Relaxed structures from a DFT study of the Si vacancy on Si-terminated C54 TiSi2(111)

They can include metastable forms and reference structures, such as a clean host or a free molecule. Learned potentials proposed many of the starting structures, and made any amorphous part.

A slab (Si59Ti30), relaxed in r2SCAN with the first 36 atoms held:
89
Lattice="7.1574 9.4709 0 -7.1147 9.4709 0 0 0 24" pbc="T T F"
Ti -1.157 2.704 6.5
Ti -4.715 7.44 6.5
Ti 0.043 7.44 6.5
Ti 4.8 7.44 6.5
Ti -3.515 12.175 6.5
Ti 1.243 12.175 6.5
Si 0.065 4.914 6.825
Si -3.492 9.65 6.825
Si 1.265 9.65 6.825
Si 6.023 9.65 6.825
Si -2.292 14.385 6.825
Si 2.465 14.385 6.825
Si 1.244 2.096 7.755
Si -2.313 6.831 7.755
Si 2.444 6.831 7.755
Si -1.113 11.567 7.755
Si 3.644 11.567 7.755
Si 0.087 16.302 7.755
Si -2.38 4.328 8.034
Si 2.377 4.328 8.034
Si -5.937 9.064 8.034
Si -1.18 9.064 8.034
Si 3.577 9.064 8.034
Si 0.02 13.799 8.034
Si -0.001 6.245 8.963
Si -3.559 10.981 8.963
Si 1.199 10.981 8.963
Si 5.956 10.981 8.963
Si -2.359 15.716 8.963
Si 2.399 15.716 8.963
Ti 0.021 3.72 9.289
Ti -3.536 8.455 9.289
Ti 1.221 8.455 9.289
Ti 5.979 8.455 9.289
Ti -2.336 13.191 9.289
Ti 2.421 13.191 9.289
Ti 2.384 5.645 10.206
Ti -2.374 5.656 10.212
Ti -5.936 10.382 10.205
Ti -1.169 10.371 10.227
Ti 3.575 10.383 10.204
Ti 0.017 15.125 10.197
Si 3.614 7.84 10.464
Si -4.696 12.569 10.474
Si 0.052 12.575 10.476
Si 4.811 12.577 10.454
Si 1.264 17.31 10.48
Si -1.144 7.855 10.56
Si 0.055 5.031 11.484
Si -3.512 9.782 11.509
Si 1.24 9.783 11.508
Si 5.996 9.791 11.499
Si -2.311 14.53 11.498
Si 2.445 14.528 11.494
Si -2.394 12.015 11.745
Si -0.031 2.535 11.756
Si 1.171 7.25 11.777
Si -3.583 7.281 11.774
Si 2.371 12.009 11.758
Si -1.187 16.755 11.756
Si -2.401 4.414 12.503
Si 2.375 4.444 12.505
Si -5.962 9.189 12.525
Si 3.557 9.175 12.508
Si 0.022 13.948 12.51
Si -1.148 9.139 12.84
Ti -1.185 6.59 13.102
Ti -4.757 11.413 13.138
Ti 0.021 11.457 13.094
Ti 3.563 6.67 13.158
Ti 4.763 11.395 13.157
Ti 1.237 16.153 13.155
Ti 0.013 3.872 13.9
Ti -3.599 8.625 13.919
Ti 1.224 8.619 13.89
Ti 5.942 8.618 13.91
Ti -2.344 13.348 13.915
Ti 2.413 13.369 13.905
Si -2.347 10.855 14.062
Si -0.06 1.41 14.214
Si 2.303 10.903 14.222
Si -1.194 15.62 14.201
Si -3.579 6.173 14.251
Si 1.09 6.183 14.294
Si -2.295 4.271 14.849
Si 2.441 4.292 14.848
Si -5.896 8.969 14.877
Si 3.625 9.009 14.855
Si 0.096 13.706 14.855
